Relaxed structures from a DFT study of an adlayer of Me-amd on Si-terminated CoSi2(111)

They can include metastable forms and reference structures, such as a clean host or a free molecule. Learned potentials proposed many of the starting structures, and made any amorphous part.

A slab (C4Co36H9N2Si72), relaxed in rev-vdW-DF2 with the first 54 atoms held:
123
Lattice="11.3475 0 0 -5.6737 9.8272 0 0 0 30" pbc="T T F"
Si 0 2.184 6
Si 3.783 2.184 6
Si 7.565 2.184 6
Si -1.891 5.46 6
Si 1.891 5.46 6
Si 5.674 5.46 6
Si -3.782 8.735 6
Si 0 8.735 6
Si 3.783 8.735 6
Co 1.891 1.092 6.772
Co 5.674 1.092 6.772
Co 9.456 1.092 6.772
Co 0 4.368 6.772
Co 3.783 4.368 6.772
Co 7.565 4.368 6.772
Co -1.891 7.643 6.772
Co 1.891 7.643 6.772
Co 5.674 7.643 6.772
Si 0 0 7.544
Si 3.783 0 7.544
Si 7.565 0 7.544
Si -1.891 3.276 7.544
Si 1.891 3.276 7.544
Si 5.674 3.276 7.544
Si -3.783 6.552 7.544
Si 0 6.552 7.544
Si 3.783 6.552 7.544
Si 1.891 1.092 9.088
Si 5.674 1.092 9.088
Si 9.456 1.092 9.088
Si 0 4.368 9.088
Si 3.783 4.368 9.088
Si 7.565 4.368 9.088
Si -1.891 7.643 9.088
Si 1.891 7.643 9.088
Si 5.674 7.643 9.088
Co 0 0 9.861
Co 3.783 0 9.861
Co 7.565 0 9.861
Co -1.891 3.276 9.861
Co 1.891 3.276 9.861
Co 5.674 3.276 9.861
Co -3.783 6.552 9.861
Co 0 6.552 9.861
Co 3.783 6.552 9.861
Si 0 2.184 10.633
Si 3.783 2.184 10.633
Si 7.565 2.184 10.633
Si -1.891 5.46 10.633
Si 1.891 5.46 10.633
Si 5.674 5.46 10.633
Si -3.782 8.735 10.633
Si 0 8.735 10.633
Si 3.783 8.735 10.633
Si 0.031 0.002 12.191
Si -1.858 3.27 12.187
Si 1.919 3.264 12.187
Si 5.701 3.262 12.188
Si -3.75 6.528 12.196
Si 0.029 6.53 12.194
Si 3.804 6.52 12.192
Si -1.868 9.813 12.188
Si 1.923 9.814 12.185
Co 3.806 2.171 12.931
Co 7.593 2.177 12.936
Co 5.699 5.438 12.938
Co -3.761 8.721 12.935
Co 0.026 8.726 12.927
Co 3.814 8.711 12.923
Co 0.033 2.195 12.965
Co -1.856 5.444 12.96
Co 1.908 5.435 12.954
Si 1.913 1.083 13.705
Si 5.695 1.083 13.697
Si 9.479 1.08 13.659
Si 3.8 4.35 13.725
Si 7.593 4.355 13.722
Si -1.871 7.635 13.702
Si 1.911 7.629 13.695
Si 5.697 7.623 13.703
Si 0.019 4.367 13.786
Si 3.826 2.15 15.228
Si -3.775 8.732 15.245
Si 0.012 8.741 15.229
Si 3.804 8.704 15.229
Si 0.012 2.202 15.276
Si 7.562 2.166 15.254
Si -1.865 5.45 15.278
Si 1.916 5.433 15.261
Si 5.693 5.422 15.251
Co 9.459 1.062 15.925
Co 1.893 1.095 16.014
Co 5.685 1.076 16.011
Co 3.784 4.332 16.043
Co 7.591 4.342 16.034
Co -1.898 7.646 16.006
Co 1.912 7.622 15.995
Co 5.695 7.613 16.007
Co 0.02 4.4 16.17
Si -0.012 6.653 16.63
Si 5.671 9.799 16.635
Si 1.955 3.207 16.729
Si 5.687 3.264 16.711
Si 9.458 3.253 16.691
Si 3.812 6.543 16.661
Si 7.568 6.535 16.691
Si -1.895 9.824 16.687
Si 1.901 9.801 16.652
N 0.719 3.894 18.047
N -1.339 2.845 18.448
H 2.01 5.538 18.361
C -0.093 3.03 18.807
H 8.085 2.158 18.881
C 1.333 4.906 18.95
C 9.094 2.087 19.31
H 9.375 1.025 19.358
H 0.543 5.535 19.391
H 1.924 4.433 19.748
H 0.177 1.268 19.974
C 0.481 2.326 19.998
H 1.576 2.37 19.984
H 9.088 2.518 20.322
H 0.119 2.754 20.947

A slab (C4Co36H9N2Si72), relaxed in rev-vdW-DF2 with the first 54 atoms held:
123
Lattice="11.3475 0 0 -5.6737 9.8272 0 0 0 30" pbc="T T F"
Si 0 2.184 6
Si 3.783 2.184 6
Si 7.565 2.184 6
Si -1.891 5.46 6
Si 1.891 5.46 6
Si 5.674 5.46 6
Si -3.782 8.735 6
Si 0 8.735 6
Si 3.783 8.735 6
Co 1.891 1.092 6.772
Co 5.674 1.092 6.772
Co 9.456 1.092 6.772
Co 0 4.368 6.772
Co 3.783 4.368 6.772
Co 7.565 4.368 6.772
Co -1.891 7.643 6.772
Co 1.891 7.643 6.772
Co 5.674 7.643 6.772
Si 0 0 7.544
Si 3.783 0 7.544
Si 7.565 0 7.544
Si -1.891 3.276 7.544
Si 1.891 3.276 7.544
Si 5.674 3.276 7.544
Si -3.783 6.552 7.544
Si 0 6.552 7.544
Si 3.783 6.552 7.544
Si 1.891 1.092 9.088
Si 5.674 1.092 9.088
Si 9.456 1.092 9.088
Si 0 4.368 9.088
Si 3.783 4.368 9.088
Si 7.565 4.368 9.088
Si -1.891 7.643 9.088
Si 1.891 7.643 9.088
Si 5.674 7.643 9.088
Co 0 0 9.861
Co 3.783 0 9.861
Co 7.565 0 9.861
Co -1.891 3.276 9.861
Co 1.891 3.276 9.861
Co 5.674 3.276 9.861
Co -3.783 6.552 9.861
Co 0 6.552 9.861
Co 3.783 6.552 9.861
Si 0 2.184 10.633
Si 3.783 2.184 10.633
Si 7.565 2.184 10.633
Si -1.891 5.46 10.633
Si 1.891 5.46 10.633
Si 5.674 5.46 10.633
Si -3.782 8.735 10.633
Si 0 8.735 10.633
Si 3.783 8.735 10.633
Si 7.594 0.014 12.193
Si -1.865 3.261 12.19
Si 1.92 3.26 12.187
Si 5.704 3.264 12.191
Si -3.758 6.524 12.184
Si 0.007 6.522 12.195
Si 3.828 6.523 12.196
Si -5.645 9.807 12.183
Si -1.863 9.808 12.184
Co 0.027 2.165 12.924
Co 3.808 2.166 12.925
Co 1.917 5.444 12.933
Co -3.756 8.714 12.933
Co 0.033 8.723 12.92
Co 3.803 8.723 12.92
Co 7.59 2.208 12.971
Co -1.892 5.423 12.98
Co 5.72 5.424 12.984
Si 1.912 1.077 13.692
Si 5.695 1.082 13.699
Si 9.477 1.083 13.699
Si 0.021 4.352 13.703
Si 3.801 4.351 13.706
Si -1.869 7.629 13.676
Si 1.912 7.63 13.689
Si 5.696 7.63 13.677
Si 7.584 4.362 13.844
Si 0.039 2.161 15.218
Si 3.778 2.16 15.221
Si 1.909 5.446 15.247
Si -3.765 8.746 15.249
Si 0.026 8.729 15.225
Si 3.793 8.73 15.225
Si 7.582 2.2 15.285
Si -1.903 5.443 15.311
Si 5.721 5.443 15.314
Co 1.906 1.091 16.003
Co 5.697 1.083 16.001
Co 9.466 1.082 15.999
Co 0.016 4.362 16.006
Co 3.797 4.361 16.011
Co -1.867 7.649 15.951
Co 1.908 7.633 15.993
Co 5.681 7.649 15.951
Co 7.581 4.35 16.358
Si -1.769 3.212 16.649
Si 5.576 3.214 16.648
Si 0.003 0 16.664
Si 3.803 -0.001 16.664
Si 1.901 3.271 16.687
Si -3.771 6.623 16.712
Si 0.014 6.565 16.653
Si 3.791 6.564 16.658
Si 1.903 9.794 16.661
H 7.577 2.176 18.391
N 7.576 4.283 18.373
N -3.771 6.584 18.518
H -3.764 8.67 18.564
C 7.572 3.009 19.101
C 7.574 5.38 19.122
C -3.772 7.833 19.274
H 6.671 2.903 19.729
H 8.465 2.905 19.742
H -2.874 7.923 19.905
H 6.669 7.932 19.893
C 7.569 5.288 20.622
H 6.68 4.736 20.966
H 8.45 4.733 20.976
H 7.569 6.272 21.096

A slab (C4Co36H9N2Si72), relaxed in rev-vdW-DF2 with the first 54 atoms held:
123
Lattice="11.3475 0 0 -5.6737 9.8272 0 0 0 30" pbc="T T F"
Si 0 2.184 6
Si 3.783 2.184 6
Si 7.565 2.184 6
Si -1.891 5.46 6
Si 1.891 5.46 6
Si 5.674 5.46 6
Si -3.782 8.735 6
Si 0 8.735 6
Si 3.783 8.735 6
Co 1.891 1.092 6.772
Co 5.674 1.092 6.772
Co 9.456 1.092 6.772
Co 0 4.368 6.772
Co 3.783 4.368 6.772
Co 7.565 4.368 6.772
Co -1.891 7.643 6.772
Co 1.891 7.643 6.772
Co 5.674 7.643 6.772
Si 0 0 7.544
Si 3.783 0 7.544
Si 7.565 0 7.544
Si -1.891 3.276 7.544
Si 1.891 3.276 7.544
Si 5.674 3.276 7.544
Si -3.783 6.552 7.544
Si 0 6.552 7.544
Si 3.783 6.552 7.544
Si 1.891 1.092 9.088
Si 5.674 1.092 9.088
Si 9.456 1.092 9.088
Si 0 4.368 9.088
Si 3.783 4.368 9.088
Si 7.565 4.368 9.088
Si -1.891 7.643 9.088
Si 1.891 7.643 9.088
Si 5.674 7.643 9.088
Co 0 0 9.861
Co 3.783 0 9.861
Co 7.565 0 9.861
Co -1.891 3.276 9.861
Co 1.891 3.276 9.861
Co 5.674 3.276 9.861
Co -3.783 6.552 9.861
Co 0 6.552 9.861
Co 3.783 6.552 9.861
Si 0 2.184 10.633
Si 3.783 2.184 10.633
Si 7.565 2.184 10.633
Si -1.891 5.46 10.633
Si 1.891 5.46 10.633
Si 5.674 5.46 10.633
Si -3.782 8.735 10.633
Si 0 8.735 10.633
Si 3.783 8.735 10.633
Si 1.928 3.247 12.173
Si -1.871 3.252 12.185
Si 5.701 3.258 12.196
Si 3.82 6.539 12.189
Si -3.76 6.551 12.191
Si 0.024 6.552 12.171
Si -5.632 9.794 12.192
Si -1.859 9.811 12.197
Si 1.922 9.809 12.196
Co 0.028 2.144 12.933
Co 5.701 5.449 12.943
Co -1.882 5.458 12.929
Co 1.926 5.451 12.926
Co 3.816 8.719 12.942
Co 3.809 2.167 12.956
Co 7.589 2.168 12.956
Co -3.744 8.727 12.959
Co 0.027 8.724 12.956
Si 0.026 4.359 13.547
Si 1.917 1.085 13.739
Si 5.691 1.077 13.726
Si 9.474 1.071 13.711
Si 3.802 4.357 13.686
Si 7.579 4.358 13.708
Si -1.861 7.631 13.737
Si 1.914 7.629 13.689
Si 5.704 7.635 13.722
Si 1.897 5.436 15.243
Si -1.923 5.465 15.249
Si 0.012 2.11 15.253
Si 3.806 2.17 15.283
Si 7.574 2.159 15.275
Si 5.692 5.457 15.258
Si -3.728 8.738 15.281
Si 0.023 8.723 15.281
Si 3.812 8.71 15.259
Co -0.058 4.308 15.757
Co 5.688 1.076 16.038
Co 9.464 1.051 16.025
Co 3.785 4.356 15.975
Co 7.559 4.357 16.019
Co 1.903 7.615 15.978
Co 5.721 7.644 16.027
Co 1.916 1.129 16.064
Co -1.822 7.607 16.063
Si 9.46 3.258 16.607
Si 3.811 6.548 16.645
Si 5.667 3.279 16.687
Si 1.788 3.399 16.718
Si 0.075 6.368 16.722
Si -3.754 6.545 16.713
Si -5.647 9.824 16.711
Si -1.892 9.807 16.712
Si 1.903 9.791 16.69
N 1.619 3.887 18.513
N 0.404 5.965 18.516
H 3.034 2.356 18.71
H -0.25 7.944 18.724
C 0.965 4.897 19.124
C 2.368 2.937 19.363
C -0.064 7.076 19.371
H 1.7 2.221 19.867
H -1.015 6.836 19.874
H 2.988 3.461 20.104
H 0.694 7.359 20.114
C 0.881 4.847 20.632
H 0.88 3.814 20.991
H -0.032 5.331 20.991
H 1.739 5.363 21.094

A slab (C4Co36H9N2Si72), relaxed in rev-vdW-DF2 with the first 54 atoms held:
123
Lattice="11.3475 0 0 -5.6737 9.8272 0 0 0 30" pbc="T T F"
Si 0 2.184 6
Si 3.783 2.184 6
Si 7.565 2.184 6
Si -1.891 5.46 6
Si 1.891 5.46 6
Si 5.674 5.46 6
Si -3.782 8.735 6
Si 0 8.735 6
Si 3.783 8.735 6
Co 1.891 1.092 6.772
Co 5.674 1.092 6.772
Co 9.456 1.092 6.772
Co 0 4.368 6.772
Co 3.783 4.368 6.772
Co 7.565 4.368 6.772
Co -1.891 7.643 6.772
Co 1.891 7.643 6.772
Co 5.674 7.643 6.772
Si 0 0 7.544
Si 3.783 0 7.544
Si 7.565 0 7.544
Si -1.891 3.276 7.544
Si 1.891 3.276 7.544
Si 5.674 3.276 7.544
Si -3.783 6.552 7.544
Si 0 6.552 7.544
Si 3.783 6.552 7.544
Si 1.891 1.092 9.088
Si 5.674 1.092 9.088
Si 9.456 1.092 9.088
Si 0 4.368 9.088
Si 3.783 4.368 9.088
Si 7.565 4.368 9.088
Si -1.891 7.643 9.088
Si 1.891 7.643 9.088
Si 5.674 7.643 9.088
Co 0 0 9.861
Co 3.783 0 9.861
Co 7.565 0 9.861
Co -1.891 3.276 9.861
Co 1.891 3.276 9.861
Co 5.674 3.276 9.861
Co -3.783 6.552 9.861
Co 0 6.552 9.861
Co 3.783 6.552 9.861
Si 0 2.184 10.633
Si 3.783 2.184 10.633
Si 7.565 2.184 10.633
Si -1.891 5.46 10.633
Si 1.891 5.46 10.633
Si 5.674 5.46 10.633
Si -3.782 8.735 10.633
Si 0 8.735 10.633
Si 3.783 8.735 10.633
Si 1.927 3.248 12.174
Si -1.87 3.253 12.185
Si 5.7 3.259 12.195
Si 0.022 6.55 12.172
Si 3.816 6.537 12.189
Si -3.762 6.551 12.191
Si -5.633 9.794 12.191
Si -1.859 9.812 12.197
Si 1.921 9.81 12.195
Co 0.027 2.143 12.931
Co 1.923 5.449 12.93
Co 5.698 5.449 12.943
Co -1.883 5.457 12.929
Co 3.815 8.719 12.942
Co 3.809 2.168 12.956
Co 7.589 2.169 12.955
Co -3.744 8.727 12.957
Co 0.026 8.723 12.957
Si 0.023 4.356 13.558
Si 1.916 1.087 13.737
Si 5.69 1.078 13.723
Si 9.473 1.072 13.709
Si 3.8 4.357 13.689
Si 7.577 4.358 13.707
Si -1.861 7.63 13.737
Si 1.914 7.63 13.687
Si 5.704 7.636 13.718
Si 0.008 2.115 15.25
Si 1.892 5.436 15.245
Si -1.929 5.464 15.248
Si 3.804 2.173 15.283
Si 7.572 2.161 15.274
Si 5.69 5.457 15.257
Si -3.728 8.741 15.278
Si 0.022 8.723 15.282
Si 3.814 8.714 15.257
Co -0.064 4.31 15.773
Co 5.686 1.077 16.033
Co 9.462 1.054 16.023
Co 3.781 4.359 15.982
Co 7.554 4.357 16.019
Co 1.905 7.617 15.975
Co 5.723 7.648 16.022
Co 1.913 1.133 16.062
Co -1.823 7.606 16.063
Si 9.455 3.259 16.613
Si 3.818 6.555 16.636
Si 5.664 3.279 16.688
Si 1.784 3.399 16.72
Si 0.071 6.371 16.72
Si -3.756 6.546 16.712
Si -5.648 9.826 16.706
Si -1.895 9.808 16.707
Si 1.901 9.795 16.687
N 1.657 3.914 18.517
N 0.492 6.024 18.511
H 2.417 1.982 18.773
H -0.684 7.737 18.755
C 1.199 5.039 19.107
C 2.302 2.896 19.374
C 0.02 7.142 19.355
H 3.306 3.212 19.7
H 0.848 7.804 19.656
H 1.681 2.65 20.246
H -0.517 6.781 20.243
C 1.523 5.229 20.571
H 1.679 6.287 20.802
H 2.429 4.689 20.856
H 0.699 4.866 21.207

A slab (C8Co36H18N4Si72), relaxed in rev-vdW-DF2 with the first 54 atoms held:
138
Lattice="11.3475 0 0 -5.6737 9.8272 0 0 0 30" pbc="T T F"
Si 0 2.184 6
Si 3.783 2.184 6
Si 7.565 2.184 6
Si -1.891 5.46 6
Si 1.891 5.46 6
Si 5.674 5.46 6
Si -3.782 8.735 6
Si 0 8.735 6
Si 3.783 8.735 6
Co 1.891 1.092 6.772
Co 5.674 1.092 6.772
Co 9.456 1.092 6.772
Co 0 4.368 6.772
Co 3.783 4.368 6.772
Co 7.565 4.368 6.772
Co -1.891 7.643 6.772
Co 1.891 7.643 6.772
Co 5.674 7.643 6.772
Si 0 0 7.544
Si 3.783 0 7.544
Si 7.565 0 7.544
Si -1.891 3.276 7.544
Si 1.891 3.276 7.544
Si 5.674 3.276 7.544
Si -3.783 6.552 7.544
Si 0 6.552 7.544
Si 3.783 6.552 7.544
Si 1.891 1.092 9.088
Si 5.674 1.092 9.088
Si 9.456 1.092 9.088
Si 0 4.368 9.088
Si 3.783 4.368 9.088
Si 7.565 4.368 9.088
Si -1.891 7.643 9.088
Si 1.891 7.643 9.088
Si 5.674 7.643 9.088
Co 0 0 9.861
Co 3.783 0 9.861
Co 7.565 0 9.861
Co -1.891 3.276 9.861
Co 1.891 3.276 9.861
Co 5.674 3.276 9.861
Co -3.783 6.552 9.861
Co 0 6.552 9.861
Co 3.783 6.552 9.861
Si 0 2.184 10.633
Si 3.783 2.184 10.633
Si 7.565 2.184 10.633
Si -1.891 5.46 10.633
Si 1.891 5.46 10.633
Si 5.674 5.46 10.633
Si -3.782 8.735 10.633
Si 0 8.735 10.633
Si 3.783 8.735 10.633
Si 0.022 -0.001 12.192
Si -1.868 3.275 12.18
Si 1.918 3.266 12.18
Si 5.693 3.284 12.186
Si -3.759 6.539 12.193
Si 0.023 6.535 12.189
Si 3.797 6.527 12.188
Si -1.881 9.806 12.191
Si 1.92 9.805 12.184
Co 3.806 2.171 12.925
Co 7.583 2.173 12.918
Co 1.903 5.437 12.949
Co 0.02 8.721 12.929
Co 3.813 8.706 12.94
Co 0.029 2.201 12.952
Co -1.862 5.453 12.96
Co 5.687 5.467 12.966
Co -3.779 8.722 12.958
Si 9.476 1.085 13.643
Si 1.908 1.09 13.702
Si 5.688 1.08 13.689
Si 3.796 4.352 13.717
Si 7.585 4.357 13.681
Si -1.883 7.638 13.71
Si 1.907 7.626 13.708
Si 0.011 4.37 13.769
Si 5.691 7.637 13.772
Si 0.011 2.226 15.248
Si 3.826 2.158 15.217
Si 7.55 2.159 15.222
Si 1.882 5.413 15.238
Si 0.005 8.722 15.224
Si 3.783 8.7 15.235
Si -1.852 5.445 15.279
Si 5.692 5.452 15.274
Si -3.79 8.738 15.269
Co 9.442 1.063 15.906
Co 1.902 1.109 16.018
Co 5.674 1.064 16.008
Co 3.79 4.34 16.035
Co 7.599 4.331 15.963
Co -1.91 7.639 16.022
Co 1.92 7.601 16.024
Co 5.674 7.668 16.148
Co 0.02 4.399 16.174
Si 0.005 0.088 16.572
Si 1.88 9.808 16.625
Si 1.964 3.219 16.727
Si 5.7 3.249 16.673
Si 9.453 3.234 16.66
Si -3.771 6.537 16.679
Si 3.76 6.477 16.682
Si -0.023 6.655 16.651
Si -1.895 9.822 16.688
N 4.952 7.179 18.037
N 0.698 3.919 18.068
H 3.639 8.801 18.306
N -1.355 2.852 18.438
H 1.995 5.553 18.359
N 7.039 6.201 18.456
H 8.083 2.1 18.82
C -0.115 3.063 18.821
C 5.785 6.352 18.811
H -2.388 5.502 18.854
C 4.323 8.193 18.914
C 1.338 4.912 18.962
C 9.079 2.083 19.286
C 7.972 5.495 19.335
H 9.391 1.033 19.373
H 0.568 5.547 19.435
H 5.105 8.838 19.351
H 7.662 4.453 19.494
H 1.95 4.427 19.741
H 3.732 7.731 19.722
H 5.455 4.549 19.887
C 0.444 2.387 20.04
H 1.54 2.378 20.002
C 5.233 5.625 20
H 0.095 1.345 20.079
H 4.146 5.741 20.063
H 9.026 2.53 20.293
H -3.311 6.014 20.305
H 5.685 5.961 20.948
H 0.125 2.88 20.975

A slab (C8Co36H18N4Si72), relaxed in rev-vdW-DF2 with the first 54 atoms held:
138
Lattice="11.3475 0 0 -5.6737 9.8272 0 0 0 30" pbc="T T F"
Si 0 2.184 6
Si 3.783 2.184 6
Si 7.565 2.184 6
Si -1.891 5.46 6
Si 1.891 5.46 6
Si 5.674 5.46 6
Si -3.782 8.735 6
Si 0 8.735 6
Si 3.783 8.735 6
Co 1.891 1.092 6.772
Co 5.674 1.092 6.772
Co 9.456 1.092 6.772
Co 0 4.368 6.772
Co 3.783 4.368 6.772
Co 7.565 4.368 6.772
Co -1.891 7.643 6.772
Co 1.891 7.643 6.772
Co 5.674 7.643 6.772
Si 0 0 7.544
Si 3.783 0 7.544
Si 7.565 0 7.544
Si -1.891 3.276 7.544
Si 1.891 3.276 7.544
Si 5.674 3.276 7.544
Si -3.783 6.552 7.544
Si 0 6.552 7.544
Si 3.783 6.552 7.544
Si 1.891 1.092 9.088
Si 5.674 1.092 9.088
Si 9.456 1.092 9.088
Si 0 4.368 9.088
Si 3.783 4.368 9.088
Si 7.565 4.368 9.088
Si -1.891 7.643 9.088
Si 1.891 7.643 9.088
Si 5.674 7.643 9.088
Co 0 0 9.861
Co 3.783 0 9.861
Co 7.565 0 9.861
Co -1.891 3.276 9.861
Co 1.891 3.276 9.861
Co 5.674 3.276 9.861
Co -3.783 6.552 9.861
Co 0 6.552 9.861
Co 3.783 6.552 9.861
Si 0 2.184 10.633
Si 3.783 2.184 10.633
Si 7.565 2.184 10.633
Si -1.891 5.46 10.633
Si 1.891 5.46 10.633
Si 5.674 5.46 10.633
Si -3.782 8.735 10.633
Si 0 8.735 10.633
Si 3.783 8.735 10.633
Si -1.869 3.254 12.172
Si 1.915 3.286 12.184
Si 5.696 3.285 12.183
Si -3.761 6.539 12.183
Si 0.022 6.542 12.185
Si 3.804 6.549 12.188
Si -1.871 9.787 12.197
Si 1.923 9.788 12.186
Si 5.676 9.786 12.186
Co 0.03 2.166 12.915
Co 3.804 2.174 12.903
Co 7.579 2.165 12.915
Co -1.871 5.436 12.911
Co 1.908 5.482 12.957
Co 5.695 5.481 12.956
Co -3.785 8.699 12.976
Co 0.037 8.7 12.979
Co 3.796 8.685 13.039
Si 9.473 1.085 13.629
Si 1.908 1.076 13.659
Si 5.689 1.077 13.657
Si 0.014 4.355 13.677
Si 3.797 4.361 13.678
Si 7.58 4.355 13.677
Si -1.877 7.621 13.699
Si 1.902 7.636 13.836
Si 5.688 7.636 13.832
Si 0.018 2.194 15.22
Si 3.791 2.175 15.194
Si 7.564 2.196 15.219
Si -1.882 5.421 15.186
Si 1.869 5.454 15.252
Si 5.712 5.455 15.252
Si -3.803 8.718 15.304
Si 0.04 8.718 15.306
Si 3.792 8.725 15.37
Co 1.905 1.095 15.938
Co 5.673 1.096 15.937
Co 9.461 1.113 15.877
Co 0.011 4.362 15.991
Co 3.789 4.354 15.977
Co 7.57 4.363 15.99
Co -1.884 7.642 16.001
Co 5.682 7.624 16.346
Co 1.898 7.624 16.356
Si 3.786 6.445 16.546
Si 3.786 0.032 16.634
Si 1.905 3.246 16.637
Si 5.67 3.248 16.635
Si -1.886 3.273 16.636
Si -3.666 6.49 16.64
Si -0.109 6.489 16.638
Si -0.002 0.081 16.684
Si 7.574 0.082 16.685
H 1.993 5.479 18.435
H 5.696 5.465 18.405
N 1.858 7.579 18.386
N 5.671 7.57 18.378
N -0.027 0.046 18.501
N 7.557 0.054 18.503
H -0.05 2.131 18.533
H 7.716 2.133 18.549
C 1.801 6.313 19.12
C 5.729 6.303 19.11
C 1.809 8.685 19.117
C 5.681 8.675 19.114
C 0.041 1.299 19.244
C 7.489 1.31 19.241
H 0.807 6.148 19.574
H 6.482 1.488 19.656
H 6.663 6.212 19.692
H 1.004 1.41 19.77
H 4.874 6.187 19.801
H 2.561 6.269 19.92
H -0.786 1.392 19.966
H 8.234 1.346 20.052
C 1.655 8.615 20.614
C 5.764 8.598 20.616
H 0.83 7.939 20.879
H -4.612 8.173 20.916
H 4.989 7.931 21.02
H 2.565 8.211 21.086
H 1.451 9.596 21.05
H 5.66 9.579 21.086

A slab (C8Co36H18N4Si72), relaxed in rev-vdW-DF2 with the first 54 atoms held:
138
Lattice="11.3475 0 0 -5.6737 9.8272 0 0 0 30" pbc="T T F"
Si 0 2.184 6
Si 3.783 2.184 6
Si 7.565 2.184 6
Si -1.891 5.46 6
Si 1.891 5.46 6
Si 5.674 5.46 6
Si -3.782 8.735 6
Si 0 8.735 6
Si 3.783 8.735 6
Co 1.891 1.092 6.772
Co 5.674 1.092 6.772
Co 9.456 1.092 6.772
Co 0 4.368 6.772
Co 3.783 4.368 6.772
Co 7.565 4.368 6.772
Co -1.891 7.643 6.772
Co 1.891 7.643 6.772
Co 5.674 7.643 6.772
Si 0 0 7.544
Si 3.783 0 7.544
Si 7.565 0 7.544
Si -1.891 3.276 7.544
Si 1.891 3.276 7.544
Si 5.674 3.276 7.544
Si -3.783 6.552 7.544
Si 0 6.552 7.544
Si 3.783 6.552 7.544
Si 1.891 1.092 9.088
Si 5.674 1.092 9.088
Si 9.456 1.092 9.088
Si 0 4.368 9.088
Si 3.783 4.368 9.088
Si 7.565 4.368 9.088
Si -1.891 7.643 9.088
Si 1.891 7.643 9.088
Si 5.674 7.643 9.088
Co 0 0 9.861
Co 3.783 0 9.861
Co 7.565 0 9.861
Co -1.891 3.276 9.861
Co 1.891 3.276 9.861
Co 5.674 3.276 9.861
Co -3.783 6.552 9.861
Co 0 6.552 9.861
Co 3.783 6.552 9.861
Si 0 2.184 10.633
Si 3.783 2.184 10.633
Si 7.565 2.184 10.633
Si -1.891 5.46 10.633
Si 1.891 5.46 10.633
Si 5.674 5.46 10.633
Si -3.782 8.735 10.633
Si 0 8.735 10.633
Si 3.783 8.735 10.633
Si 7.586 0.012 12.194
Si -1.868 3.264 12.181
Si 1.915 3.28 12.184
Si 5.692 3.266 12.185
Si -3.762 6.531 12.182
Si 0.006 6.536 12.19
Si 3.823 6.529 12.191
Si -1.862 9.805 12.187
Si 5.689 9.792 12.181
Co 0.027 2.154 12.905
Co 3.797 2.17 12.921
Co -3.76 8.711 12.931
Co 0.036 8.724 12.945
Co 3.786 8.716 12.935
Co 7.583 2.212 12.964
Co -1.895 5.432 12.979
Co 5.715 5.426 12.974
Co 1.917 5.472 12.956
Si 1.909 1.072 13.683
Si 5.687 1.089 13.692
Si 9.47 1.084 13.683
Si 0.021 4.351 13.653
Si 3.796 4.358 13.699
Si -1.87 7.629 13.691
Si 5.688 7.628 13.682
Si 7.581 4.368 13.819
Si 1.904 7.642 13.763
Si 0.032 2.158 15.19
Si 3.755 2.177 15.209
Si -3.77 8.729 15.242
Si 3.79 8.727 15.231
Si 7.564 2.234 15.268
Si -1.936 5.444 15.316
Si 5.746 5.429 15.29
Si 1.893 5.486 15.264
Si 0.018 8.732 15.253
Co -0.008 4.354 15.918
Co 1.9 1.084 15.997
Co 5.659 1.105 15.993
Co 9.459 1.086 15.982
Co 3.774 4.385 16.005
Co -1.872 7.639 15.976
Co 5.66 7.639 15.965
Co 1.904 7.688 16.147
Co 7.565 4.359 16.372
Si 0.01 0.008 16.63
Si 7.541 0.087 16.582
Si -1.777 3.214 16.62
Si 5.542 3.231 16.649
Si 1.877 3.267 16.636
Si 3.843 6.513 16.681
Si -3.784 6.633 16.744
Si -0.005 6.551 16.672
Si -1.89 9.82 16.67
N 2.627 7.19 18.019
H 3.9 8.845 18.334
H 7.643 2.171 18.394
N 7.506 4.27 18.395
N 0.572 6.136 18.43
N 7.484 6.568 18.563
H -3.765 8.648 18.623
C 1.825 6.314 18.775
H -1.33 5.41 18.865
C 3.225 8.207 18.92
C 7.511 2.991 19.109
C 7.428 5.359 19.152
C -0.324 5.37 19.301
C -3.887 7.81 19.324
H -0.022 4.314 19.365
H 2.428 8.831 19.359
H 6.561 2.813 19.644
H 3.814 7.739 19.726
H 8.342 2.934 19.835
H 2.144 4.523 19.887
C 2.419 5.588 19.945
H 3.513 5.657 19.925
H 6.502 7.955 19.852
H -3.057 7.86 20.049
H -0.339 5.817 20.309
C 7.285 5.253 20.648
H 6.431 4.609 20.905
H 2.052 5.977 20.91
H 8.177 4.788 21.097
H 7.137 6.23 21.116
